Relaxed point defects in Zr5N6 (C2/m)

Each is one defect in a periodic cell, named by the atoms that it adds and removes. Nearby atoms may have rearranged, and its site needn't be the most stable one. Unless it was free, the lattice is the bulk crystal's, which may come from another functional.

One interstitial B atom (BN36Zr30), relaxed in r2SCAN with the lattice free:
67
Lattice="0 9.6418 0 6.579 -4.8209 5.2436 3.6831 0 -10.4647" pbc="T T T"
Zr 3.825 -0.001 -10.293
N 4.574 1.688 -9.201
N 4.679 4.82 -9.233
N 4.574 7.952 -9.201
Zr 5.572 3.214 -7.872
Zr 5.572 6.426 -7.872
N 6.602 -1.711 -6.488
N 3.586 -0.001 -6.492
N 6.602 1.709 -6.488
N 3.762 3.123 -6.493
N 6.407 4.82 -6.505
N 3.762 6.516 -6.493
Zr 4.636 4.82 -5.256
Zr 4.625 -1.537 -5.21
Zr 1.822 -0.001 -5.174
Zr 7.47 -0.001 -5.243
Zr 4.625 1.535 -5.21
Zr 1.845 3.294 -5.225
Zr 7.394 3.289 -5.191
Zr 1.845 6.346 -5.225
Zr 7.394 6.35 -5.191
N 8.37 -1.708 -4.019
N 5.702 -0.001 -3.966
N 2.78 1.685 -3.975
N 8.37 1.706 -4.019
N 5.575 3.149 -3.999
N 2.891 4.82 -3.951
N 8.526 4.82 -3.958
N 5.575 6.491 -3.999
N 2.78 7.955 -3.975
Zr 9.313 -3.2 -2.561
Zr 6.548 -1.602 -2.594
Zr 6.548 1.6 -2.594
Zr 1.064 1.682 -2.609
Zr 3.766 3.223 -2.621
Zr 9.313 3.197 -2.561
Zr 3.766 6.416 -2.621
Zr 1.064 7.958 -2.609
N 7.437 -0.001 -1.291
N 4.648 4.82 -1.261
N 7.535 -3.139 -1.234
N 4.758 -1.682 -1.241
N 1.82 -0.001 -1.244
N 4.758 1.68 -1.241
N 7.535 3.137 -1.234
N 1.949 3.153 -1.247
N 1.949 6.487 -1.247
Zr 2.907 -1.544 -0.012
Zr 5.662 -0.001 0.004
Zr 2.907 1.541 -0.012
Zr 0.036 3.295 -0.029
Zr 5.623 3.268 -0.004
Zr 2.815 4.82 -0.033
Zr 0.036 6.345 -0.029
Zr 5.623 6.372 -0.004
N 6.54 -1.696 1.283
N 3.858 -0.001 1.3
N 6.54 1.693 1.283
N 3.696 3.136 1.256
N 3.696 6.504 1.256
N 6.404 4.82 1.634
Zr 4.698 -1.587 2.583
Zr 4.698 1.585 2.583
B 5.717 4.82 3.013
N 5.63 -3.506 3.771
N 5.63 3.504 3.771
N 5.564 -0.001 3.961
